Relaxed structures from a DFT study of these cases:
- the reaction Al* + PMe3(g) → Al(PMe3)* at a top Al atom (originally bonded to 4 F and 2 O) on amorphous AlOF
- the reaction Al(PMe3)* + 3 F* → Al vacancy + AlF3(PMe3)(g) at a top Al atom (originally bonded to 4 F and 2 O) on amorphous AlOF
- the reaction Al* + 3 F* → Al vacancy + AlF3(g) at a top Al atom (originally bonded to 4 F and 2 O) on amorphous AlOF
- the reaction Al* + 3 F* + PMe3(g) → Al vacancy + AlF3(PMe3)(g) at a top Al atom (originally bonded to 4 F and 2 O) on amorphous AlOF
- the vacancy left by removing a top Al atom (originally bonded to 4 F and 2 O) and 3 F on amorphous AlOF
- a top Al atom (originally bonded to 4 F and 2 O) carrying 1 PMe3 on amorphous AlOF

They can include metastable forms and reference structures, such as a clean host or a free molecule. Learned potentials proposed many of the starting structures, and made any amorphous part.

A slab (Al36C3F36H9O36P), relaxed in r2SCAN+rVV10 with the first 50 atoms held:
121
Lattice="11.8 0 0 0 11.8 0 0 0 30" pbc="T T F"
F 10.697 7.894 6
F 9.956 0.698 6.312
F 0.081 10.541 6.388
F 7.578 2.884 6.626
F 10.168 3.12 6.922
Al 11.182 9.065 7.038
F 0.736 4.896 7.112
F 4.406 11.67 7.09
F 0.494 1.266 7.216
F 5.581 4.692 7.21
Al 8.903 1.732 7.39
Al 10.992 11.716 7.613
F 3.149 5.864 7.743
O 7.801 0.434 7.751
O 10.007 10.14 7.834
Al 11.315 3.894 7.93
F 7.989 8.231 7.868
F 2.638 10.022 7.952
Al 6.657 3.512 8.078
O 0.449 8.503 8.326
O 5.63 2.116 8.474
Al 1.987 4.706 8.517
Al 3.735 11.307 8.586
O 10.121 1.186 8.706
Al 4.669 5.369 8.722
Al 6.506 0.613 8.793
F 8.25 3.054 8.789
O 0.904 3.211 8.783
F 10.396 4.955 8.819
Al 1.187 1.349 8.881
O 0.516 11.398 8.9
O 2.969 1.115 9.017
O 3.532 3.892 8.958
O 5.281 7.063 9.12
Al 8.951 9.459 9.069
Al 6.886 7.761 9.151
Al 1.305 9.852 9.228
F 1.041 6.029 9.378
O 5.343 11.234 9.398
Al 4.187 2.355 9.492
O 6.14 4.533 9.494
Al 11.675 7.544 9.806
O 9.956 8.141 9.762
O 7.263 9.385 9.835
O 7.86 6.577 10.014
F 2.766 10.49 10.148
Al 9.255 0.782 10.188
F 3.42 5.972 10.242
F 9.342 10.8 10.253
O 7.462 0.971 10.381
F 0.83 1.422 10.609
O 0.755 8.881 10.707
Al 5.92 10.293 10.809
Al 6.997 5.263 10.912
Al 4.442 7.225 10.901
O 4.885 8.909 11.005
O 4.941 2.054 11.063
Al 9.275 7.059 11.081
O 11.005 6.397 11.16
Al 6.684 2.142 11.501
F 2.488 3.451 11.517
O 10.11 1.241 11.569
F 0.087 3.51 11.634
O 7.46 3.713 11.728
O 5.596 6.077 11.7
O 4.68 11.155 11.975
F 2.682 1.107 12.132
Al 1.186 2.157 12.138
Al 11.679 5.165 12.183
O 3.217 7.797 12.234
Al 3.735 9.615 12.276
F 6.939 9.997 12.341
O 8.298 5.929 12.437
O 9.143 8.278 12.379
Al 0.634 9.361 12.382
Al 4.512 1.04 12.589
O 2.095 10.252 12.847
Al 10.618 0.276 12.862
O 1.45 5.424 12.923
O 10.979 10.269 12.851
O 6.292 1.287 13.013
Al 2.88 4.168 13.114
F 10.311 4.55 13.072
O 0.473 0.865 13.205
Al 8.377 4.244 13.309
F 0.704 7.879 13.261
Al 9.262 9.817 13.281
F 4.108 2.902 13.378
Al 5.5 6.034 13.452
Al 2.394 6.864 13.488
F 8.471 2.42 13.595
O 9.012 11.593 13.603
F 1.645 3.016 13.723
O 3.817 5.557 13.683
Al 8.179 7.379 13.665
O 6.352 7.526 13.857
F 4.665 9.423 13.87
Al 1.883 11.7 13.87
F 6.603 4.774 14.027
Al 6.44 9.378 14.008
Al 7.55 0.751 14.144
F 3.556 0.459 14.151
O 8.154 9.094 14.437
F 6.499 11.041 14.613
F 8.838 6.581 14.973
H 11.062 2.416 15.093
F 2.453 7.409 15.056
H 11.506 5.291 15.381
F 1.329 11.273 15.367
F 7.515 1.294 15.72
P 9.414 4.081 15.682
H 9.615 1.652 15.818
C 10.299 2.492 15.872
C 10.778 5.191 16.188
H 10.41 6.178 16.443
H 10.808 2.467 16.838
H 7.508 3.361 16.946
H 11.285 4.749 17.048
C 8.259 4.139 17.079
H 7.779 5.117 17.094
H 8.783 3.978 18.022

A slab (Al36C3F36H9O36P), relaxed in r2SCAN+rVV10 with the first 50 atoms held:
121
Lattice="11.8 0 0 0 11.8 0 0 0 30" pbc="T T F"
F 10.697 7.894 6
F 9.956 0.698 6.312
F 0.081 10.541 6.388
F 7.578 2.884 6.626
F 10.168 3.12 6.922
Al 11.182 9.065 7.038
F 0.736 4.896 7.112
F 4.406 11.67 7.09
F 0.494 1.266 7.216
F 5.581 4.692 7.21
Al 8.903 1.732 7.39
Al 10.992 11.716 7.613
F 3.149 5.864 7.743
O 7.801 0.434 7.751
O 10.007 10.14 7.834
Al 11.315 3.894 7.93
F 7.989 8.231 7.868
F 2.638 10.022 7.952
Al 6.657 3.512 8.078
O 0.449 8.503 8.326
O 5.63 2.116 8.474
Al 1.987 4.706 8.517
Al 3.735 11.307 8.586
O 10.121 1.186 8.706
Al 4.669 5.369 8.722
Al 6.506 0.613 8.793
F 8.25 3.054 8.789
O 0.904 3.211 8.783
F 10.396 4.955 8.819
Al 1.187 1.349 8.881
O 0.516 11.398 8.9
O 2.969 1.115 9.017
O 3.532 3.892 8.958
O 5.281 7.063 9.12
Al 8.951 9.459 9.069
Al 6.886 7.761 9.151
Al 1.305 9.852 9.228
F 1.041 6.029 9.378
O 5.343 11.234 9.398
Al 4.187 2.355 9.492
O 6.14 4.533 9.494
Al 11.675 7.544 9.806
O 9.956 8.141 9.762
O 7.263 9.385 9.835
O 7.86 6.577 10.014
F 2.766 10.49 10.148
Al 9.255 0.782 10.188
F 3.42 5.972 10.242
F 9.342 10.8 10.253
O 7.462 0.971 10.381
F 0.725 1.435 10.594
O 0.825 8.828 10.687
Al 5.936 10.297 10.805
Al 6.998 5.26 10.923
Al 4.455 7.207 10.928
O 4.969 2.04 11.074
Al 9.265 7.099 11.095
O 4.997 8.866 11.132
O 10.971 6.365 11.155
Al 6.719 2.131 11.52
F 2.386 3.4 11.507
O 9.95 1.201 11.684
O 5.547 6.001 11.715
F 11.754 3.444 11.792
O 7.516 3.677 11.839
O 4.711 11.123 12.035
F 2.659 1.07 12.061
Al 1.126 2.084 12.15
F 7.185 10.506 12.119
Al 11.6 5.15 12.227
O 8.137 5.989 12.302
O 3.265 7.734 12.283
Al 0.713 9.3 12.365
Al 3.835 9.542 12.421
O 9.188 8.196 12.504
Al 4.48 1.026 12.572
O 11.057 10.19 12.694
Al 10.605 0.093 12.803
O 1.385 5.35 12.94
O 2.159 10.184 12.903
O 6.411 1.2 13.018
Al 2.794 4.091 13.107
O 0.445 0.767 13.181
F 10.191 4.675 13.181
F 0.752 7.793 13.201
F 4.087 2.833 13.333
Al 8.278 4.551 13.367
Al 5.365 5.93 13.461
Al 2.347 6.801 13.494
Al 7.363 11.59 13.482
Al 8.003 7.374 13.604
F 1.628 2.909 13.743
O 3.718 5.445 13.705
Al 9.583 9.512 13.722
O 9.102 11.36 13.719
Al 1.864 11.635 13.895
F 6.474 4.666 14.001
O 6.226 7.312 14.035
F 4.666 9.338 13.999
F 3.535 0.464 14.118
O 7.955 8.973 14.441
F 8.615 6.059 14.631
F 6.414 10.907 14.745
H 10.883 2.26 14.924
Al 6.221 8.974 14.871
F 10.568 8.962 14.958
F 2.442 7.333 15.062
H 8.404 0.895 15.436
P 8.737 3.28 15.449
F 1.372 11.356 15.439
H 6.839 1.773 15.533
C 10.499 2.921 15.702
H 11.061 3.855 15.669
C 7.873 1.741 15.874
F 5.835 8.829 16.464
H 10.653 2.445 16.672
C 8.303 4.37 16.835
H 7.256 4.665 16.765
H 8.912 5.269 16.812
H 7.887 1.601 16.956
H 8.467 3.831 17.77

A slab (Al36C3F36H9O36P), relaxed in r2SCAN+rVV10 with the first 50 atoms held:
121
Lattice="11.8 0 0 0 11.8 0 0 0 30" pbc="T T F"
F 10.697 7.894 6
F 9.956 0.698 6.312
F 0.081 10.541 6.388
F 7.578 2.884 6.626
F 10.168 3.12 6.922
Al 11.182 9.065 7.038
F 0.736 4.896 7.112
F 4.406 11.67 7.09
F 0.494 1.266 7.216
F 5.581 4.692 7.21
Al 8.903 1.732 7.39
Al 10.992 11.716 7.613
F 3.149 5.864 7.743
O 7.801 0.434 7.751
O 10.007 10.14 7.834
Al 11.315 3.894 7.93
F 7.989 8.231 7.868
F 2.638 10.022 7.952
Al 6.657 3.512 8.078
O 0.449 8.503 8.326
O 5.63 2.116 8.474
Al 1.987 4.706 8.517
Al 3.735 11.307 8.586
O 10.121 1.186 8.706
Al 4.669 5.369 8.722
Al 6.506 0.613 8.793
F 8.25 3.054 8.789
O 0.904 3.211 8.783
F 10.396 4.955 8.819
Al 1.187 1.349 8.881
O 0.516 11.398 8.9
O 2.969 1.115 9.017
O 3.532 3.892 8.958
O 5.281 7.063 9.12
Al 8.951 9.459 9.069
Al 6.886 7.761 9.151
Al 1.305 9.852 9.228
F 1.041 6.029 9.378
O 5.343 11.234 9.398
Al 4.187 2.355 9.492
O 6.14 4.533 9.494
Al 11.675 7.544 9.806
O 9.956 8.141 9.762
O 7.263 9.385 9.835
O 7.86 6.577 10.014
F 2.766 10.49 10.148
Al 9.255 0.782 10.188
F 3.42 5.972 10.242
F 9.342 10.8 10.253
O 7.462 0.971 10.381
F 0.789 1.434 10.604
O 0.77 8.87 10.709
Al 5.944 10.311 10.81
Al 6.999 5.261 10.915
Al 4.46 7.22 10.921
O 4.936 2.044 11.063
Al 9.274 7.047 11.053
O 5 8.883 11.115
O 10.99 6.382 11.178
Al 6.681 2.15 11.481
F 2.429 3.42 11.516
O 10.097 1.157 11.599
F 0.01 3.488 11.729
O 7.487 3.685 11.661
O 5.603 6.079 11.723
O 4.705 11.136 12.046
F 2.66 1.078 12.103
Al 1.136 2.121 12.155
O 3.241 7.773 12.245
F 7.186 10.58 12.158
Al 11.625 5.167 12.266
O 9.042 8.271 12.308
O 8.259 5.884 12.421
Al 0.705 9.316 12.396
Al 3.845 9.555 12.405
Al 4.463 1.053 12.579
Al 10.626 0.188 12.875
O 1.429 5.393 12.943
O 2.159 10.198 12.909
O 11.021 10.174 12.89
O 6.31 1.274 13.008
Al 2.827 4.128 13.111
O 0.473 0.792 13.212
F 10.296 4.614 13.229
Al 8.359 4.211 13.259
F 0.737 7.828 13.259
Al 9.317 9.676 13.32
F 4.075 2.845 13.352
Al 5.479 5.904 13.47
Al 2.402 6.824 13.49
Al 7.316 11.761 13.51
F 8.7 2.554 13.618
Al 8.214 7.303 13.643
O 9.048 11.457 13.638
F 1.626 2.96 13.736
O 3.782 5.496 13.676
F 6.408 4.495 13.863
F 4.813 9.245 13.922
Al 1.884 11.652 13.907
O 6.445 7.209 14.137
F 3.539 0.464 14.158
O 8.094 9.019 14.413
F 9.495 6.797 14.633
F 6.47 10.924 14.746
Al 6.353 8.944 14.839
F 2.515 7.416 15.038
F 1.337 11.258 15.413
H 10.782 3.512 15.826
P 8.55 4.406 15.757
H 8.378 2.017 16.042
H 6.78 2.78 16.049
H 10.763 5.266 16.101
C 10.268 4.326 16.338
C 7.807 2.87 16.406
F 5.981 8.821 16.437
H 6.706 5.754 16.587
H 8.236 6.641 16.649
C 7.77 5.671 16.809
H 10.305 4.151 17.415
H 7.809 2.867 17.497
H 7.885 5.388 17.857

A slab (Al36C3F36H9O36P), relaxed in r2SCAN+rVV10 with the first 50 atoms held:
121
Lattice="11.8 0 0 0 11.8 0 0 0 30" pbc="T T F"
F 10.697 7.894 6
F 9.956 0.698 6.312
F 0.081 10.541 6.388
F 7.578 2.884 6.626
F 10.168 3.12 6.922
Al 11.182 9.065 7.038
F 0.736 4.896 7.112
F 4.406 11.67 7.09
F 0.494 1.266 7.216
F 5.581 4.692 7.21
Al 8.903 1.732 7.39
Al 10.992 11.716 7.613
F 3.149 5.864 7.743
O 7.801 0.434 7.751
O 10.007 10.14 7.834
Al 11.315 3.894 7.93
F 7.989 8.231 7.868
F 2.638 10.022 7.952
Al 6.657 3.512 8.078
O 0.449 8.503 8.326
O 5.63 2.116 8.474
Al 1.987 4.706 8.517
Al 3.735 11.307 8.586
O 10.121 1.186 8.706
Al 4.669 5.369 8.722
Al 6.506 0.613 8.793
F 8.25 3.054 8.789
O 0.904 3.211 8.783
F 10.396 4.955 8.819
Al 1.187 1.349 8.881
O 0.516 11.398 8.9
O 2.969 1.115 9.017
O 3.532 3.892 8.958
O 5.281 7.063 9.12
Al 8.951 9.459 9.069
Al 6.886 7.761 9.151
Al 1.305 9.852 9.228
F 1.041 6.029 9.378
O 5.343 11.234 9.398
Al 4.187 2.355 9.492
O 6.14 4.533 9.494
Al 11.675 7.544 9.806
O 9.956 8.141 9.762
O 7.263 9.385 9.835
O 7.86 6.577 10.014
F 2.766 10.49 10.148
Al 9.255 0.782 10.188
F 3.42 5.972 10.242
F 9.342 10.8 10.253
O 7.462 0.971 10.381
F 0.782 1.429 10.602
O 0.735 8.889 10.705
Al 6.959 5.259 10.888
Al 4.446 7.25 10.914
Al 5.992 10.339 10.86
Al 9.272 7.076 11.025
O 4.945 2.055 11.074
O 5.022 8.897 11.145
O 10.956 6.384 11.168
Al 6.698 2.132 11.519
F 2.378 3.43 11.508
O 10.057 1.222 11.608
F 11.756 3.479 11.715
O 7.471 3.73 11.702
O 5.592 6.087 11.719
O 4.716 11.157 12.028
F 2.643 1.097 12.148
F 7.335 10.457 12.129
Al 1.106 2.122 12.154
Al 11.595 5.152 12.224
O 3.216 7.803 12.225
O 8.904 8.342 12.196
Al 0.551 9.413 12.371
Al 3.797 9.605 12.372
O 8.247 5.97 12.526
Al 4.506 1.054 12.612
O 10.81 10.249 12.751
Al 10.557 0.255 12.913
O 1.379 5.427 12.9
O 2.073 10.236 12.862
Al 8.919 9.945 13.049
O 6.304 1.34 13.066
Al 2.776 4.151 13.1
O 0.433 0.816 13.219
F 0.644 7.9 13.214
Al 8.245 4.285 13.319
F 10.284 4.677 13.253
F 4.031 2.901 13.357
Al 2.322 6.876 13.446
Al 7.875 7.51 13.376
Al 5.378 5.946 13.466
F 8.54 2.612 13.733
F 1.563 3.002 13.73
O 3.705 5.533 13.665
O 8.983 11.651 13.727
F 6.398 4.598 13.916
Al 1.878 11.691 13.879
F 4.677 9.378 13.962
O 6.252 7.343 14.06
F 3.553 0.463 14.159
Al 7.474 0.693 14.248
O 8.029 9.016 14.337
F 6.495 11.007 14.685
Al 6.268 9.185 14.81
F 2.363 7.407 15.019
H 10.362 6.629 15.385
F 1.347 11.291 15.39
H 10.865 3.605 15.642
P 8.773 4.812 15.701
F 7.51 1.384 15.763
H 8.795 7.239 15.981
C 9.529 6.432 16.063
H 9.519 2.612 16.248
C 9.985 3.597 16.286
F 5.994 8.898 16.408
H 6.917 3.702 16.717
H 6.66 5.466 16.663
C 7.387 4.676 16.857
H 9.914 6.452 17.085
H 10.285 3.824 17.311
H 7.737 4.765 17.887

A slab (Al36C3F36H9O36P), relaxed in r2SCAN+rVV10 with the first 50 atoms held:
121
Lattice="11.8 0 0 0 11.8 0 0 0 30" pbc="T T F"
F 10.697 7.894 6
F 9.956 0.698 6.312
F 0.081 10.541 6.388
F 7.578 2.884 6.626
F 10.168 3.12 6.922
Al 11.182 9.065 7.038
F 0.736 4.896 7.112
F 4.406 11.67 7.09
F 0.494 1.266 7.216
F 5.581 4.692 7.21
Al 8.903 1.732 7.39
Al 10.992 11.716 7.613
F 3.149 5.864 7.743
O 7.801 0.434 7.751
O 10.007 10.14 7.834
Al 11.315 3.894 7.93
F 7.989 8.231 7.868
F 2.638 10.022 7.952
Al 6.657 3.512 8.078
O 0.449 8.503 8.326
O 5.63 2.116 8.474
Al 1.987 4.706 8.517
Al 3.735 11.307 8.586
O 10.121 1.186 8.706
Al 4.669 5.369 8.722
Al 6.506 0.613 8.793
F 8.25 3.054 8.789
O 0.904 3.211 8.783
F 10.396 4.955 8.819
Al 1.187 1.349 8.881
O 0.516 11.398 8.9
O 2.969 1.115 9.017
O 3.532 3.892 8.958
O 5.281 7.063 9.12
Al 8.951 9.459 9.069
Al 6.886 7.761 9.151
Al 1.305 9.852 9.228
F 1.041 6.029 9.378
O 5.343 11.234 9.398
Al 4.187 2.355 9.492
O 6.14 4.533 9.494
Al 11.675 7.544 9.806
O 9.956 8.141 9.762
O 7.263 9.385 9.835
O 7.86 6.577 10.014
F 2.766 10.49 10.148
Al 9.255 0.782 10.188
F 3.42 5.972 10.242
F 9.342 10.8 10.253
O 7.462 0.971 10.381
F 0.79 1.434 10.604
O 0.77 8.87 10.708
Al 5.944 10.311 10.81
Al 6.999 5.261 10.915
Al 4.46 7.22 10.922
O 4.935 2.044 11.063
Al 9.274 7.047 11.053
O 5.001 8.882 11.117
O 10.99 6.382 11.177
Al 6.681 2.15 11.482
F 2.43 3.42 11.517
O 10.097 1.158 11.599
F 0.012 3.488 11.727
O 7.487 3.685 11.661
O 5.603 6.078 11.724
O 4.705 11.136 12.046
F 2.66 1.077 12.104
Al 1.136 2.122 12.155
O 3.242 7.773 12.246
F 7.186 10.58 12.158
Al 11.626 5.167 12.264
O 9.04 8.272 12.306
O 8.259 5.885 12.421
Al 0.705 9.315 12.396
Al 3.845 9.554 12.406
Al 4.463 1.052 12.579
Al 10.627 0.188 12.875
O 1.429 5.392 12.942
O 2.159 10.197 12.909
O 11.021 10.175 12.889
O 6.31 1.273 13.008
Al 2.828 4.128 13.112
O 0.473 0.793 13.212
F 10.296 4.612 13.225
Al 8.358 4.212 13.259
F 0.736 7.828 13.257
Al 9.317 9.676 13.319
F 4.075 2.845 13.353
Al 5.48 5.903 13.472
Al 2.402 6.824 13.49
Al 7.317 11.761 13.51
F 8.696 2.555 13.62
Al 8.215 7.303 13.642
O 9.049 11.456 13.638
F 1.625 2.961 13.737
O 3.782 5.496 13.677
F 6.412 4.495 13.866
F 4.813 9.244 13.924
Al 1.884 11.652 13.906
O 6.446 7.209 14.137
F 3.54 0.463 14.158
O 8.094 9.02 14.413
F 9.504 6.803 14.625
F 6.47 10.924 14.746
Al 6.353 8.944 14.839
F 2.51 7.414 15.039
F 1.337 11.258 15.412
H 10.796 3.506 15.806
P 8.567 4.411 15.756
H 8.386 2.022 16.046
H 6.792 2.795 16.069
H 10.788 5.261 16.074
C 10.291 4.324 16.32
C 7.824 2.879 16.414
F 5.982 8.819 16.438
H 6.738 5.77 16.598
H 8.273 6.648 16.65
C 7.803 5.68 16.814
H 10.339 4.154 17.397
H 7.836 2.877 17.505
H 7.922 5.396 17.861
